Relaxed point defects in AgCuHgSiSe4 (I-4)

Each is one defect in a periodic cell, named by the atoms that it adds and removes. Nearby atoms may have rearranged, and its site needn't be the most stable one. Unless it was free, the lattice is the bulk crystal's, which may come from another functional.

Hg in place of one Cu atom (Ag16Cu15Hg17Se64Si16, charge +1), relaxed in r2SCAN:
128
Lattice="0 -11.7294 -11.2068 -11.7294 0 -11.2068 11.7294 0 -11.2068" pbc="T T T"
Se -1.647 -10.354 -29.586
Hg 0.002 -11.713 -28.04
Ag -2.954 -8.756 -27.953
Cu 0.008 -5.847 -27.967
Se -4.694 -10.166 -26.616
Se -1.162 -7.439 -26.601
Se 1.348 -10.092 -26.434
Si -5.872 -8.787 -25.188
Si 5.864 -8.805 -25.178
Si 0.001 -2.936 -25.176
Hg -3.026 -11.647 -25.124
Si -0.001 -8.765 -25.126
Se -7.267 -9.982 -23.82
Se -1.386 -9.986 -23.77
Se 4.456 -9.962 -23.777
Se -4.465 -7.611 -23.806
Se 1.385 -7.574 -23.757
Se -1.404 -4.127 -23.808
Ag -5.843 -11.695 -22.475
Cu -8.785 -8.787 -22.383
Cu -2.933 -8.788 -22.364
Cu 2.919 -8.773 -22.354
Cu 8.76 -8.813 -22.406
Ag -0.021 -5.838 -22.404
Cu -2.951 -2.935 -22.394
Se 7.565 -10.382 -21.06
Se -9.974 -10.383 -21.037
Se -4.114 -10.371 -21.004
Se 1.745 -10.369 -21.004
Se -7.604 -7.236 -20.994
Se -1.743 -7.229 -20.99
Se 4.126 -7.226 -20.992
Se -4.124 -4.507 -21.007
Se 1.78 -4.497 -21.034
Se -1.755 -1.354 -21.038
Hg -0.136 -3.092 -19.803
Hg -5.862 -8.816 -19.653
Hg 5.871 -8.81 -19.663
Hg -0.004 -8.819 -19.647
Si -8.776 -5.86 -19.561
Si -2.958 -5.884 -19.567
Si 2.927 -5.867 -19.567
Si 8.794 -5.874 -19.567
Se 1.627 -1.373 -18.381
Se -7.411 -10.552 -18.198
Se -1.538 -10.542 -18.192
Se 4.318 -10.529 -18.204
Se -4.35 -7.069 -18.185
Se 1.52 -7.055 -18.204
Se 7.392 -7.07 -18.204
Se -10.184 -7.042 -18.181
Se -7.392 -4.664 -18.179
Se -1.557 -4.696 -18.18
Se 4.322 -4.661 -18.204
Se -4.336 -1.178 -18.209
Ag -8.782 -8.794 -16.868
Ag -2.976 -2.941 -16.889
Cu -5.844 -11.722 -16.793
Cu -0.002 -11.725 -16.77
Ag -2.945 -8.81 -16.827
Ag 2.914 -8.795 -16.833
Cu -0.011 -5.884 -16.764
Cu 5.853 -5.865 -16.801
Ag 2.933 -2.972 -16.75
Cu -5.864 -5.862 -16.744
Se -4.679 -10.176 -15.391
Se 1.187 -10.165 -15.398
Se -7.058 -7.445 -15.399
Se -1.199 -7.446 -15.397
Se 4.668 -7.429 -15.415
Se -10.529 -4.297 -15.39
Se -4.667 -4.296 -15.39
Se 1.167 -4.307 -15.386
Se 7.06 -4.32 -15.413
Se -7.048 -1.565 -15.399
Se 4.699 -1.579 -15.421
Se -1.339 -1.653 -15.253
Si -0.002 -8.805 -13.968
Hg -8.796 -5.889 -14.045
Hg -2.925 -5.866 -14.045
Hg 2.933 -5.877 -14.038
Hg 8.803 -5.881 -14.045
Si 5.871 -2.959 -13.985
Si -5.866 -2.934 -13.971
Si -0.003 -2.976 -13.924
Hg 3.049 -0.12 -13.903
Se -1.406 -9.991 -12.597
Se -4.477 -7.598 -12.605
Se 1.393 -7.609 -12.591
Se -1.396 -4.155 -12.552
Se -7.261 -4.134 -12.607
Se 4.456 -4.124 -12.602
Se -4.47 -1.764 -12.569
Se 1.375 -1.751 -12.561
Se -10.331 -1.742 -12.597
Se 7.253 -1.747 -12.615
Ag 5.825 -0.032 -11.269
Ag -5.87 -5.867 -11.226
Ag 0.008 -5.889 -11.194
Ag 5.857 -5.869 -11.233
Cu -8.762 -2.913 -11.194
Cu 2.925 -2.949 -11.154
Ag -0.005 -0.002 -11.193
Cu -2.928 -2.953 -11.149
Se -1.781 -7.24 -9.824
Se -4.125 -4.514 -9.793
Se 1.742 -4.515 -9.781
Se -7.564 -1.354 -9.843
Se -1.744 -1.374 -9.792
Se 4.115 -1.373 -9.794
Hg 0.129 -8.658 -8.597
Hg -5.865 -2.94 -8.455
Hg 5.862 -2.944 -8.45
Hg 0.004 -2.935 -8.436
Si -8.754 -0.004 -8.415
Si -2.929 -0.008 -8.363
Si 2.927 -0.007 -8.363
Si 8.747 -0.004 -8.421
Se -1.53 -4.686 -6.995
Se -4.325 -1.207 -6.995
Se 1.528 -1.192 -6.986
Ag -2.924 -2.945 -5.625
Ag 2.93 -2.922 -5.615
Cu 5.842 -0.003 -5.587
Se -1.183 -1.577 -4.2
Hg -2.918 -0.014 -2.85
Hg 2.929 -0.009 -2.851
Ag 0 0.001 -0.052

One Cu vacancy (Ag16Cu15Hg16Se64Si16, charge -1), relaxed in r2SCAN:
127
Lattice="0 -11.7294 -11.2068 -11.7294 0 -11.2068 11.7294 0 -11.2068" pbc="T T T"
Ag -0.007 -11.723 -33.589
Hg -0.063 -8.963 -30.768
Se -1.515 -10.708 -29.364
Ag -2.867 -8.864 -28.132
Cu -5.831 -11.708 -27.988
Cu 0.012 -5.906 -28.006
Ag 2.852 -8.875 -27.914
Se -4.62 -10.173 -26.6
Se 1.014 -10.201 -26.637
Se -1.196 -7.448 -26.616
Hg 2.799 -11.686 -25.355
Si -5.839 -8.818 -25.192
Si 0.024 -8.784 -25.164
Si 5.845 -8.81 -25.186
Si -0.001 -2.94 -25.189
Se -7.257 -9.993 -23.816
Se -1.393 -9.969 -23.796
Se 4.429 -10.008 -23.843
Se -4.474 -7.594 -23.809
Se 1.392 -7.565 -23.775
Se -1.414 -4.121 -23.819
Ag 5.831 -11.718 -22.438
Cu -8.787 -8.786 -22.394
Cu -2.929 -8.777 -22.394
Cu 2.938 -8.783 -22.396
Cu 8.795 -8.776 -22.391
Ag -0.019 -5.831 -22.402
Cu 2.92 -2.926 -22.394
Se -9.957 -10.361 -21.017
Se -4.114 -10.361 -21.01
Se 1.751 -10.365 -21.011
Se 7.585 -10.352 -21.032
Se -7.601 -7.236 -20.998
Se -1.745 -7.228 -20.991
Se 4.119 -7.226 -20.986
Se -4.118 -4.497 -21.01
Se 1.726 -4.469 -20.977
Se -1.77 -1.371 -21.006
Hg 0.012 -8.804 -19.66
Si 8.778 -11.709 -19.593
Hg -5.863 -8.82 -19.629
Hg 5.885 -8.795 -19.65
Si -8.816 -5.897 -19.569
Si 2.919 -5.851 -19.577
Si 8.805 -5.884 -19.574
Si -2.916 -5.84 -19.568
Hg 0.072 -2.796 -19.566
Si 2.944 -0.024 -19.593
Se -7.423 -10.521 -18.197
Se -1.552 -10.526 -18.203
Se 4.327 -10.533 -18.196
Se -10.202 -7.123 -18.213
Se 1.526 -7.054 -18.2
Se 7.41 -7.064 -18.18
Se -4.321 -7.047 -18.204
Se -7.426 -4.674 -18.204
Se -1.54 -4.609 -18.208
Se 4.289 -4.648 -18.177
Se -4.322 -1.205 -18.2
Se 1.49 -1.012 -18.166
Ag 2.823 -2.853 -16.916
Cu -0.007 -11.713 -16.794
Ag -2.953 -8.799 -16.805
Ag 2.923 -8.794 -16.823
Cu -5.873 -5.852 -16.789
Cu -0.018 -5.828 -16.8
Cu 5.851 -5.845 -16.799
Cu 5.823 -0.012 -16.788
Ag -2.876 -2.852 -16.715
Se -4.695 -10.18 -15.404
Se 1.187 -10.169 -15.395
Se -7.06 -7.445 -15.424
Se -1.186 -7.428 -15.411
Se 4.694 -7.446 -15.409
Se -10.545 -4.315 -15.404
Se -4.667 -4.297 -15.41
Se 1.192 -4.299 -15.398
Se 7.036 -4.286 -15.4
Se -7.037 -1.564 -15.412
Se 4.618 -1.565 -15.405
Se -1.018 -1.545 -15.434
Hg -8.781 -5.887 -14.053
Hg 2.934 -5.872 -14.088
Hg 8.805 -5.88 -14.092
Hg -2.793 -0.063 -14.142
Si -0.004 -8.796 -13.976
Hg -2.935 -5.87 -14.047
Si -0.032 -2.96 -13.956
Si -5.85 -2.931 -13.977
Si 5.831 -2.915 -13.987
Se -1.4 -9.992 -12.599
Se -4.492 -7.602 -12.606
Se 1.392 -7.6 -12.603
Se -1.412 -4.163 -12.566
Se -7.257 -4.124 -12.607
Se 4.459 -4.129 -12.603
Se 1.377 -1.76 -12.592
Se -10.349 -1.73 -12.601
Se -4.448 -1.714 -12.634
Se 7.236 -1.726 -12.609
Ag -5.87 -5.861 -11.207
Ag -0.012 -5.896 -11.183
Ag 5.859 -5.86 -11.218
Cu -2.95 -2.918 -11.189
Cu 2.915 -2.936 -11.185
Cu 8.777 -2.914 -11.193
Ag -5.856 -0.003 -11.231
Ag -0.007 0 -11.238
Se -1.729 -7.274 -9.752
Se -4.113 -4.507 -9.788
Se 1.744 -4.512 -9.793
Se -7.586 -1.383 -9.814
Se -1.745 -1.374 -9.792
Se 4.114 -1.38 -9.793
Hg -5.874 -2.96 -8.444
Hg -0.005 -2.955 -8.446
Hg 5.879 -2.934 -8.426
Si -2.939 -0.006 -8.371
Si 2.936 -0.002 -8.37
Se -1.538 -4.68 -6.985
Se -4.339 -1.198 -6.995
Se 1.53 -1.193 -6.999
Ag -2.935 -2.934 -5.618
Ag 2.925 -2.926 -5.602
Se -1.184 -1.564 -4.202
Hg -2.935 -0.005 -2.846
Hg 2.947 -0.018 -2.845

Ag in place of one Hg atom (Ag17Cu16Hg15Se64Si16, charge -1), relaxed in r2SCAN:
128
Lattice="0 -11.7294 -11.2068 -11.7294 0 -11.2068 11.7294 0 -11.2068" pbc="T T T"
Ag 0.002 -11.703 -33.566
Se -1.535 -10.526 -29.455
Cu -0.025 -11.71 -28.033
Cu 5.858 -11.717 -28.007
Se -4.668 -10.155 -26.624
Se 1.18 -10.165 -26.629
Se -1.175 -7.44 -26.643
Hg 2.927 -11.725 -25.289
Si -5.862 -8.805 -25.187
Si -0.002 -8.801 -25.195
Si 5.863 -8.796 -25.184
Si 0.002 -2.934 -25.183
Se -7.268 -9.977 -23.801
Se -1.401 -9.991 -23.82
Se 4.461 -9.991 -23.815
Se -4.473 -7.596 -23.817
Se 1.387 -7.596 -23.821
Se -1.401 -4.129 -23.816
Ag -5.879 -11.725 -22.423
Ag -0.009 -11.725 -22.427
Ag 5.857 -11.726 -22.423
Cu -8.814 -8.791 -22.362
Cu -2.94 -8.788 -22.399
Cu 2.928 -8.778 -22.4
Cu 8.818 -8.777 -22.362
Ag -0.007 -5.865 -22.428
Cu 2.919 -2.92 -22.4
Se -4.118 -10.36 -21.006
Se 1.748 -10.36 -21.018
Se 7.621 -10.382 -21.018
Se -9.998 -10.334 -20.966
Se -7.607 -7.216 -21.007
Se -1.742 -7.24 -21.005
Se 4.124 -7.242 -20.995
Se -4.115 -4.503 -21.017
Se 1.743 -4.504 -21.008
Se -1.764 -1.374 -21.008
Hg -5.903 -8.813 -19.665
Hg 0.009 -8.807 -19.663
Hg 5.92 -8.806 -19.666
Hg 0.011 -2.897 -19.669
Si -8.812 -11.711 -19.615
Si -8.803 -5.866 -19.559
Si -2.933 -5.866 -19.585
Si 2.932 -5.871 -19.579
Si 8.81 -5.886 -19.615
Hg -5.851 -2.946 -19.619
Si -2.926 -0.001 -19.554
Se -10.205 -7.064 -18.26
Se -7.415 -10.54 -18.206
Se -1.543 -10.523 -18.205
Se 4.32 -10.521 -18.218
Se -4.333 -7.064 -18.218
Se 1.528 -7.063 -18.206
Se 7.397 -7.043 -18.21
Se -7.398 -4.65 -18.197
Se -1.538 -4.66 -18.22
Se 4.318 -4.665 -18.21
Se -4.342 -1.206 -18.196
Se 1.542 -1.185 -18.208
Ag -8.834 -8.781 -16.876
Ag 8.806 -8.802 -16.88
Cu 0 -11.715 -16.792
Cu 5.857 -11.712 -16.792
Ag -2.942 -8.792 -16.817
Ag 2.926 -8.795 -16.819
Cu -5.87 -5.859 -16.79
Cu -0.005 -5.847 -16.793
Cu 5.862 -5.848 -16.8
Ag -2.934 -2.934 -16.816
Ag 2.925 -2.928 -16.833
Se -4.68 -10.168 -15.401
Se 1.191 -10.168 -15.395
Se -7.055 -7.45 -15.428
Se -1.181 -7.431 -15.408
Se 4.687 -7.433 -15.413
Se -10.555 -4.306 -15.411
Se -4.673 -4.31 -15.392
Se 1.191 -4.302 -15.399
Se 7.055 -4.303 -15.402
Se -7.051 -1.564 -15.404
Se -1.172 -1.57 -15.417
Se 4.682 -1.567 -15.415
Hg -2.909 -11.724 -14.054
Hg -8.789 -5.874 -14.093
Hg 2.93 -5.894 -14.052
Hg 8.821 -5.89 -14.08
Hg -2.927 -0.013 -14.088
Si 0.002 -8.798 -13.971
Hg -2.924 -5.88 -14.03
Si -5.866 -2.936 -13.976
Si -0.003 -2.939 -13.974
Si 5.865 -2.934 -13.98
Hg -8.789 -0.014 -14.027
Se -1.393 -9.991 -12.591
Se -4.472 -7.613 -12.589
Se 1.382 -7.595 -12.585
Se -7.27 -4.132 -12.609
Se -1.387 -4.135 -12.588
Se 4.462 -4.126 -12.611
Se -10.361 -1.722 -12.585
Se -4.475 -1.727 -12.607
Se 1.389 -1.727 -12.608
Se 7.254 -1.727 -12.61
Ag -5.871 -5.866 -11.219
Ag -0.026 -5.884 -11.155
Ag 5.86 -5.86 -11.222
Cu -2.933 -2.918 -11.191
Cu 2.934 -2.912 -11.192
Cu 8.788 -2.922 -11.193
Se -4.118 -4.495 -9.814
Se 1.77 -4.496 -9.817
Se -7.606 -1.378 -9.801
Se -1.738 -1.369 -9.788
Se 4.124 -1.368 -9.797
Se -1.723 -7.268 -9.743
Hg 0.007 -2.991 -8.457
Hg -5.858 -2.943 -8.507
Ag 0.005 -8.81 -8.427
Si -2.934 -0.001 -8.371
Si 2.932 -0.003 -8.38
Se -1.556 -4.674 -7
Se -4.331 -1.193 -7.003
Se 1.525 -1.195 -7.014
Cu 0.019 -5.876 -5.632
Ag -2.939 -2.931 -5.625
Ag 2.915 -2.926 -5.612
Se -1.181 -1.568 -4.207

One Ag vacancy (Ag15Cu16Hg16Se64Si16, charge -1), relaxed in r2SCAN:
127
Lattice="0 -11.7294 -11.2068 -11.7294 0 -11.2068 11.7294 0 -11.2068" pbc="T T T"
Se -1.557 -10.526 -29.428
Cu 0.004 -11.719 -28.054
Se -4.676 -10.169 -26.614
Se 1.189 -10.177 -26.617
Se -1.173 -7.43 -26.622
Si -5.88 -8.815 -25.182
Si 0.008 -8.802 -25.193
Si 5.89 -8.811 -25.187
Si 0.018 -2.915 -25.162
Se -7.295 -10.005 -23.828
Se -1.397 -9.991 -23.819
Se 4.471 -9.988 -23.813
Se -4.485 -7.598 -23.815
Se 1.389 -7.594 -23.812
Se -1.4 -4.119 -23.805
Ag -5.887 -11.713 -22.433
Ag -0.004 -11.727 -22.428
Cu -2.934 -8.776 -22.404
Cu 2.936 -8.775 -22.399
Ag -5.868 -5.859 -22.392
Ag 0.004 -5.844 -22.414
Cu -8.867 -8.877 -22.331
Cu -2.858 -2.845 -22.334
Se -10.06 -10.56 -21.139
Se -1.654 -1.178 -21.133
Se -4.108 -10.364 -21.021
Se 1.752 -10.36 -21.018
Se 7.628 -10.36 -21.032
Se -7.626 -7.265 -21.021
Se -1.741 -7.23 -21.006
Se 4.119 -7.219 -21.005
Se -4.088 -4.47 -21.025
Se 1.741 -4.462 -21.012
Hg -11.654 -8.934 -19.787
Hg -0.065 -2.816 -19.789
Hg -5.858 -8.808 -19.656
Hg 0.005 -8.801 -19.654
Hg 5.887 -8.811 -19.697
Si -8.803 -11.716 -19.61
Si -2.927 -11.728 -19.583
Si -8.802 -5.887 -19.592
Si 8.823 -5.886 -19.594
Si -2.919 -5.845 -19.585
Si 2.916 -5.843 -19.591
Si -2.918 -0.022 -19.61
Se -10.219 -7.094 -18.255
Se -7.41 -10.522 -18.213
Se -1.534 -10.533 -18.199
Se 4.323 -10.523 -18.213
Se 1.533 -7.052 -18.206
Se 7.404 -7.054 -18.217
Se -4.319 -7.045 -18.213
Se -7.42 -4.672 -18.213
Se 4.325 -4.663 -18.212
Se -1.512 -4.628 -18.247
Se -4.322 -1.202 -18.215
Se 1.555 -1.2 -18.223
Cu -5.848 -11.704 -16.79
Cu 0.01 -11.715 -16.757
Cu 5.853 -11.724 -16.797
Ag -8.81 -8.781 -16.825
Ag -2.949 -8.8 -16.812
Ag 2.93 -8.788 -16.814
Ag 8.793 -8.792 -16.825
Cu -11.695 -5.865 -16.8
Cu -5.868 -5.847 -16.797
Cu -0.021 -5.849 -16.799
Cu 5.872 -5.847 -16.797
Ag -2.927 -2.938 -16.823
Ag 2.929 -2.93 -16.822
Se -4.636 -10.199 -15.36
Se 1.206 -10.158 -15.388
Se -7.03 -7.438 -15.408
Se -1.188 -7.442 -15.396
Se 4.693 -7.426 -15.413
Se -10.523 -4.293 -15.386
Se -4.683 -4.293 -15.397
Se 1.191 -4.308 -15.401
Se 7.059 -4.301 -15.399
Se -1.171 -1.559 -15.421
Se 4.693 -1.564 -15.415
Se -7.076 -1.534 -15.378
Hg -8.776 -5.87 -14.065
Hg -2.932 -5.88 -14.062
Hg -2.927 -0.017 -14.071
Hg 2.953 -0.002 -14.068
Si -0.004 -8.817 -13.953
Hg 2.938 -5.885 -14.036
Hg 8.82 -5.867 -14.041
Si -5.88 -2.919 -13.982
Si 0.003 -2.933 -13.986
Si 5.891 -2.915 -13.972
Hg -2.782 -11.648 -13.938
Hg -8.921 -0.111 -13.942
Se -4.447 -7.625 -12.59
Se 1.401 -7.603 -12.591
Se -7.283 -4.098 -12.596
Se -1.397 -4.122 -12.609
Se 4.484 -4.118 -12.608
Se -4.478 -1.726 -12.606
Se 1.395 -1.73 -12.61
Se 7.295 -1.717 -12.613
Se -1.177 -10.095 -12.471
Se -10.55 -1.63 -12.469
Cu -2.84 -8.868 -11.272
Cu -8.878 -2.846 -11.269
Ag -5.867 -5.86 -11.247
Ag -0.014 -5.872 -11.215
Cu -2.936 -2.915 -11.195
Cu 2.941 -2.918 -11.195
Ag 5.875 -0.004 -11.234
Se -1.728 -7.27 -9.8
Se -4.1 -4.51 -9.813
Se 1.757 -4.502 -9.816
Se -7.611 -1.378 -9.814
Se -1.736 -1.373 -9.794
Se 4.129 -1.366 -9.801
Hg -5.861 -2.937 -8.492
Hg 0.02 -2.954 -8.444
Hg 5.879 -2.945 -8.446
Si 2.936 -0.001 -8.379
Se -1.533 -4.672 -6.993
Se -4.329 -1.194 -7.008
Se 1.534 -1.189 -7
Ag -2.934 -2.927 -5.608
Ag 2.936 -2.92 -5.602
Se -1.182 -1.574 -4.195
